Relaxed structures from a DFT study of CH3NCH adsorbed on Mo/N-terminated β-Mo2N(001)

They can include metastable forms and reference structures, such as a clean host or a free molecule. Learned potentials proposed many of the starting structures, and made any amorphous part.

A slab (C2H4Mo72N37), relaxed in rev-vdW-DF2 with the first 72 atoms held:
115
Lattice="12.0037 0 0 -3.0009 9.0027 0 0 0 27.5" pbc="T T F"
Mo 1.511 1.5 6
Mo 7.512 1.5 6
Mo -1.49 4.501 6
Mo 4.511 4.501 6
Mo 1.51 7.502 6
Mo 7.512 7.502 6
N 0.01 0 6.094
N 6.012 0 6.094
N 3.011 3.001 6.094
N 9.013 3.001 6.094
N 0.01 6.002 6.094
N 6.012 6.002 6.094
Mo 4.511 1.5 6.189
Mo 10.513 1.5 6.189
Mo 1.511 4.501 6.189
Mo 7.512 4.501 6.189
Mo -1.49 7.502 6.189
Mo 4.511 7.502 6.189
Mo 3.011 0 7.997
Mo 9.013 0 7.997
Mo 0.01 3.001 7.997
Mo 6.012 3.001 7.997
Mo 3.011 6.002 7.997
Mo 9.013 6.002 7.997
N 1.511 1.5 8.091
N 7.512 1.5 8.091
N -1.49 4.501 8.091
N 4.511 4.501 8.091
N 1.51 7.502 8.091
N 7.512 7.502 8.091
Mo 0.01 0 8.185
Mo 6.012 0 8.185
Mo 3.011 3.001 8.185
Mo 9.013 3.001 8.185
Mo 0.01 6.002 8.185
Mo 6.012 6.002 8.185
Mo 4.511 1.5 9.993
Mo 10.513 1.5 9.993
Mo 1.511 4.501 9.993
Mo 7.512 4.501 9.993
Mo -1.49 7.502 9.993
Mo 4.511 7.502 9.993
N 3.011 0 10.088
N 9.013 0 10.088
N 0.01 3.001 10.088
N 6.012 3.001 10.088
N 3.011 6.002 10.088
N 9.013 6.002 10.088
Mo 1.511 1.5 10.182
Mo 7.512 1.5 10.182
Mo -1.49 4.501 10.182
Mo 4.511 4.501 10.182
Mo 1.51 7.502 10.182
Mo 7.512 7.502 10.182
Mo 0.01 0 11.99
Mo 6.012 0 11.99
Mo 3.011 3.001 11.99
Mo 9.013 3.001 11.99
Mo 0.01 6.002 11.99
Mo 6.012 6.002 11.99
N 4.511 1.5 12.084
N 10.513 1.5 12.084
N 1.511 4.501 12.084
N 7.512 4.501 12.084
N -1.49 7.502 12.084
N 4.511 7.502 12.084
Mo 3.011 0 12.178
Mo 9.013 0 12.178
Mo 0.01 3.001 12.178
Mo 6.012 3.001 12.178
Mo 3.011 6.002 12.178
Mo 9.013 6.002 12.178
N 9.017 3.003 14.049
N 0 0.009 14.059
N 3.017 2.988 14.068
Mo -1.492 4.509 14.132
N 0.006 6.014 14.055
N 6.009 5.993 14.054
N 3.03 8.989 14.054
Mo 1.531 1.496 14.169
Mo 4.523 1.472 14.247
Mo 7.534 1.485 14.152
Mo 1.506 4.494 14.233
Mo 4.521 4.476 14.158
Mo 1.5 7.487 14.176
Mo 7.504 7.515 14.153
Mo 4.58 7.555 14.23
Mo 10.472 1.471 14.253
Mo 7.512 4.504 14.263
Mo -1.482 7.517 14.256
Mo 3.027 0.009 16.008
Mo 6.024 2.977 15.984
Mo 8.967 2.987 16.047
Mo 0.074 3.116 16.037
Mo 6.024 6.014 16.049
Mo 8.999 6.029 15.977
Mo 2.999 8.988 16.049
Mo 6.016 9 15.993
Mo 0.021 0.004 16.053
Mo 2.947 3.045 16.102
Mo 0.051 5.926 16.106
Mo 2.959 5.909 16.058
N 10.41 4.512 16.243
N 1.508 1.47 16.33
N 7.51 1.458 16.339
N 4.608 4.471 16.295
N 1.506 7.515 16.326
N 7.507 7.528 16.336
C 2.129 4.534 17.491
N 0.71 4.514 17.617
H 2.695 4.433 18.443
H -0.938 4.448 18.929
C 0.159 4.466 18.975
H 0.51 3.559 19.498
H 0.479 5.352 19.552

A slab (C2H4Mo72N37), relaxed in rev-vdW-DF2 with the first 72 atoms held:
115
Lattice="12.0037 0 0 -3.0009 9.0027 0 0 0 27.5" pbc="T T F"
Mo 1.511 1.5 6
Mo 7.512 1.5 6
Mo -1.49 4.501 6
Mo 4.511 4.501 6
Mo 1.51 7.502 6
Mo 7.512 7.502 6
N 0.01 0 6.094
N 6.012 0 6.094
N 3.011 3.001 6.094
N 9.013 3.001 6.094
N 0.01 6.002 6.094
N 6.012 6.002 6.094
Mo 4.511 1.5 6.189
Mo 10.513 1.5 6.189
Mo 1.511 4.501 6.189
Mo 7.512 4.501 6.189
Mo -1.49 7.502 6.189
Mo 4.511 7.502 6.189
Mo 3.011 0 7.997
Mo 9.013 0 7.997
Mo 0.01 3.001 7.997
Mo 6.012 3.001 7.997
Mo 3.011 6.002 7.997
Mo 9.013 6.002 7.997
N 1.511 1.5 8.091
N 7.512 1.5 8.091
N -1.49 4.501 8.091
N 4.511 4.501 8.091
N 1.51 7.502 8.091
N 7.512 7.502 8.091
Mo 0.01 0 8.185
Mo 6.012 0 8.185
Mo 3.011 3.001 8.185
Mo 9.013 3.001 8.185
Mo 0.01 6.002 8.185
Mo 6.012 6.002 8.185
Mo 4.511 1.5 9.993
Mo 10.513 1.5 9.993
Mo 1.511 4.501 9.993
Mo 7.512 4.501 9.993
Mo -1.49 7.502 9.993
Mo 4.511 7.502 9.993
N 3.011 0 10.088
N 9.013 0 10.088
N 0.01 3.001 10.088
N 6.012 3.001 10.088
N 3.011 6.002 10.088
N 9.013 6.002 10.088
Mo 1.511 1.5 10.182
Mo 7.512 1.5 10.182
Mo -1.49 4.501 10.182
Mo 4.511 4.501 10.182
Mo 1.51 7.502 10.182
Mo 7.512 7.502 10.182
Mo 0.01 0 11.99
Mo 6.012 0 11.99
Mo 3.011 3.001 11.99
Mo 9.013 3.001 11.99
Mo 0.01 6.002 11.99
Mo 6.012 6.002 11.99
N 4.511 1.5 12.084
N 10.513 1.5 12.084
N 1.511 4.501 12.084
N 7.512 4.501 12.084
N -1.49 7.502 12.084
N 4.511 7.502 12.084
Mo 3.011 0 12.178
Mo 9.013 0 12.178
Mo 0.01 3.001 12.178
Mo 6.012 3.001 12.178
Mo 3.011 6.002 12.178
Mo 9.013 6.002 12.178
N 3.02 2.996 14.025
N 0.003 0.002 14.052
Mo 1.517 1.505 14.116
N 9.011 3 14.06
Mo -1.504 4.514 14.145
N 0.007 6 14.063
N 6.015 6 14.064
N 3.013 8.996 14.065
Mo 10.46 1.449 14.239
Mo 7.513 1.492 14.163
Mo 4.506 4.476 14.161
Mo 1.504 7.505 14.166
Mo 7.504 7.509 14.164
Mo 4.499 1.507 14.269
Mo 1.52 4.494 14.26
Mo 7.508 4.5 14.265
Mo -1.489 7.5 14.265
Mo 4.511 7.498 14.27
Mo 9.007 0.011 15.987
Mo 6.026 3.013 15.985
Mo 0.078 3.053 16.041
Mo 3.027 6.033 15.955
Mo 9.007 6.008 15.989
Mo 0.009 8.99 15.976
Mo 8.992 8.968 16.047
Mo 5.99 0.021 16.061
Mo 2.969 3.032 16.125
Mo 9.004 2.993 16.054
Mo 0.015 5.987 16.06
Mo 6.027 6.003 16.061
N 1.511 1.444 16.226
N 7.504 1.497 16.337
N 4.524 4.504 16.303
N 10.465 4.521 16.296
N 1.517 7.494 16.34
N 7.489 7.508 16.345
C 0.893 3.655 17.902
N 2.198 3.506 18.045
H 0.346 4.079 18.771
H 3.714 4.574 19.043
C 2.908 3.856 19.268
H 3.378 2.957 19.697
H 2.221 4.297 20.009

A slab (C2H4Mo72N37), relaxed in rev-vdW-DF2 with the first 72 atoms held:
115
Lattice="12.0037 0 0 -3.0009 9.0027 0 0 0 27.5" pbc="T T F"
Mo 1.511 1.5 6
Mo 7.512 1.5 6
Mo -1.49 4.501 6
Mo 4.511 4.501 6
Mo 1.51 7.502 6
Mo 7.512 7.502 6
N 0.01 0 6.094
N 6.012 0 6.094
N 3.011 3.001 6.094
N 9.013 3.001 6.094
N 0.01 6.002 6.094
N 6.012 6.002 6.094
Mo 4.511 1.5 6.189
Mo 10.513 1.5 6.189
Mo 1.511 4.501 6.189
Mo 7.512 4.501 6.189
Mo -1.49 7.502 6.189
Mo 4.511 7.502 6.189
Mo 3.011 0 7.997
Mo 9.013 0 7.997
Mo 0.01 3.001 7.997
Mo 6.012 3.001 7.997
Mo 3.011 6.002 7.997
Mo 9.013 6.002 7.997
N 1.511 1.5 8.091
N 7.512 1.5 8.091
N -1.49 4.501 8.091
N 4.511 4.501 8.091
N 1.51 7.502 8.091
N 7.512 7.502 8.091
Mo 0.01 0 8.185
Mo 6.012 0 8.185
Mo 3.011 3.001 8.185
Mo 9.013 3.001 8.185
Mo 0.01 6.002 8.185
Mo 6.012 6.002 8.185
Mo 4.511 1.5 9.993
Mo 10.513 1.5 9.993
Mo 1.511 4.501 9.993
Mo 7.512 4.501 9.993
Mo -1.49 7.502 9.993
Mo 4.511 7.502 9.993
N 3.011 0 10.088
N 9.013 0 10.088
N 0.01 3.001 10.088
N 6.012 3.001 10.088
N 3.011 6.002 10.088
N 9.013 6.002 10.088
Mo 1.511 1.5 10.182
Mo 7.512 1.5 10.182
Mo -1.49 4.501 10.182
Mo 4.511 4.501 10.182
Mo 1.51 7.502 10.182
Mo 7.512 7.502 10.182
Mo 0.01 0 11.99
Mo 6.012 0 11.99
Mo 3.011 3.001 11.99
Mo 9.013 3.001 11.99
Mo 0.01 6.002 11.99
Mo 6.012 6.002 11.99
N 4.511 1.5 12.084
N 10.513 1.5 12.084
N 1.511 4.501 12.084
N 7.512 4.501 12.084
N -1.49 7.502 12.084
N 4.511 7.502 12.084
Mo 3.011 0 12.178
Mo 9.013 0 12.178
Mo 0.01 3.001 12.178
Mo 6.012 3.001 12.178
Mo 3.011 6.002 12.178
Mo 9.013 6.002 12.178
N 3.02 2.996 14.025
N 0.004 0.002 14.052
Mo 1.518 1.505 14.116
N 9.011 3 14.06
Mo -1.504 4.514 14.144
N 0.007 6 14.063
N 6.015 6 14.064
N 3.013 8.996 14.065
Mo 10.459 1.449 14.239
Mo 7.513 1.492 14.163
Mo 4.506 4.476 14.161
Mo 1.504 7.505 14.166
Mo 7.504 7.51 14.164
Mo 4.499 1.507 14.268
Mo 1.52 4.494 14.26
Mo 7.508 4.5 14.265
Mo -1.488 7.501 14.265
Mo 4.511 7.499 14.27
Mo 9.007 0.011 15.987
Mo 6.026 3.013 15.985
Mo 0.078 3.053 16.041
Mo 3.027 6.033 15.955
Mo 9.007 6.009 15.989
Mo 0.009 8.99 15.977
Mo 8.992 8.969 16.047
Mo 5.99 0.021 16.061
Mo 2.969 3.034 16.126
Mo 9.004 2.993 16.054
Mo 0.016 5.987 16.061
Mo 6.028 6.004 16.061
N 1.511 1.445 16.227
N 7.504 1.497 16.337
N 4.524 4.505 16.302
N 10.465 4.521 16.296
N 1.517 7.494 16.34
N 7.489 7.509 16.345
C 0.892 3.664 17.898
N 2.197 3.518 18.043
H 0.343 4.09 18.765
H 3.719 4.587 19.029
C 2.905 3.88 19.263
H 3.364 2.984 19.709
H 2.22 4.341 19.993

A slab (C2H4Mo72N37), relaxed in rev-vdW-DF2 with the first 72 atoms held:
115
Lattice="12.0037 0 0 -3.0009 9.0027 0 0 0 27.5" pbc="T T F"
Mo 1.511 1.5 6
Mo 7.512 1.5 6
Mo -1.49 4.501 6
Mo 4.511 4.501 6
Mo 1.51 7.502 6
Mo 7.512 7.502 6
N 0.01 0 6.094
N 6.012 0 6.094
N 3.011 3.001 6.094
N 9.013 3.001 6.094
N 0.01 6.002 6.094
N 6.012 6.002 6.094
Mo 4.511 1.5 6.189
Mo 10.513 1.5 6.189
Mo 1.511 4.501 6.189
Mo 7.512 4.501 6.189
Mo -1.49 7.502 6.189
Mo 4.511 7.502 6.189
Mo 3.011 0 7.997
Mo 9.013 0 7.997
Mo 0.01 3.001 7.997
Mo 6.012 3.001 7.997
Mo 3.011 6.002 7.997
Mo 9.013 6.002 7.997
N 1.511 1.5 8.091
N 7.512 1.5 8.091
N -1.49 4.501 8.091
N 4.511 4.501 8.091
N 1.51 7.502 8.091
N 7.512 7.502 8.091
Mo 0.01 0 8.185
Mo 6.012 0 8.185
Mo 3.011 3.001 8.185
Mo 9.013 3.001 8.185
Mo 0.01 6.002 8.185
Mo 6.012 6.002 8.185
Mo 4.511 1.5 9.993
Mo 10.513 1.5 9.993
Mo 1.511 4.501 9.993
Mo 7.512 4.501 9.993
Mo -1.49 7.502 9.993
Mo 4.511 7.502 9.993
N 3.011 0 10.088
N 9.013 0 10.088
N 0.01 3.001 10.088
N 6.012 3.001 10.088
N 3.011 6.002 10.088
N 9.013 6.002 10.088
Mo 1.511 1.5 10.182
Mo 7.512 1.5 10.182
Mo -1.49 4.501 10.182
Mo 4.511 4.501 10.182
Mo 1.51 7.502 10.182
Mo 7.512 7.502 10.182
Mo 0.01 0 11.99
Mo 6.012 0 11.99
Mo 3.011 3.001 11.99
Mo 9.013 3.001 11.99
Mo 0.01 6.002 11.99
Mo 6.012 6.002 11.99
N 4.511 1.5 12.084
N 10.513 1.5 12.084
N 1.511 4.501 12.084
N 7.512 4.501 12.084
N -1.49 7.502 12.084
N 4.511 7.502 12.084
Mo 3.011 0 12.178
Mo 9.013 0 12.178
Mo 0.01 3.001 12.178
Mo 6.012 3.001 12.178
Mo 3.011 6.002 12.178
Mo 9.013 6.002 12.178
N 3.021 8.993 14.041
N 0.006 0.001 14.06
Mo 7.505 1.51 14.099
N 3.005 3.01 14.057
N 9.016 3.003 14.053
Mo 4.513 4.489 14.149
N -0.003 6.016 14.065
N 6.021 5.991 14.059
Mo 1.518 1.522 14.159
Mo 4.496 1.485 14.23
Mo -1.5 4.506 14.167
Mo 1.517 7.53 14.178
Mo 7.523 7.484 14.162
Mo 10.514 1.5 14.256
Mo 1.519 4.514 14.251
Mo 7.534 4.516 14.261
Mo -1.494 7.511 14.269
Mo 4.49 7.492 14.261
Mo 0.01 2.999 15.978
Mo 2.99 6.015 15.988
Mo 9.008 5.993 15.981
Mo -0.027 8.995 15.975
Mo 6.025 8.987 15.966
Mo 11.975 0.011 16.055
Mo 5.926 0.072 16.096
Mo 3.099 2.891 16.122
Mo 5.944 2.892 16.091
Mo 9.068 3.042 16.053
Mo 0.032 5.983 16.056
Mo 6.033 6.051 16.055
N 7.625 1.492 16.187
N 1.474 1.502 16.3
N 4.497 4.625 16.254
N 1.479 7.521 16.336
N -1.465 4.531 16.353
N 7.546 7.496 16.352
C 4.415 2.288 17.712
N 5.433 1.381 17.777
H 4.386 2.959 18.596
H 7.29 1.103 18.742
C 6.246 1.326 19.001
H 6.198 2.282 19.549
H 5.869 0.514 19.645
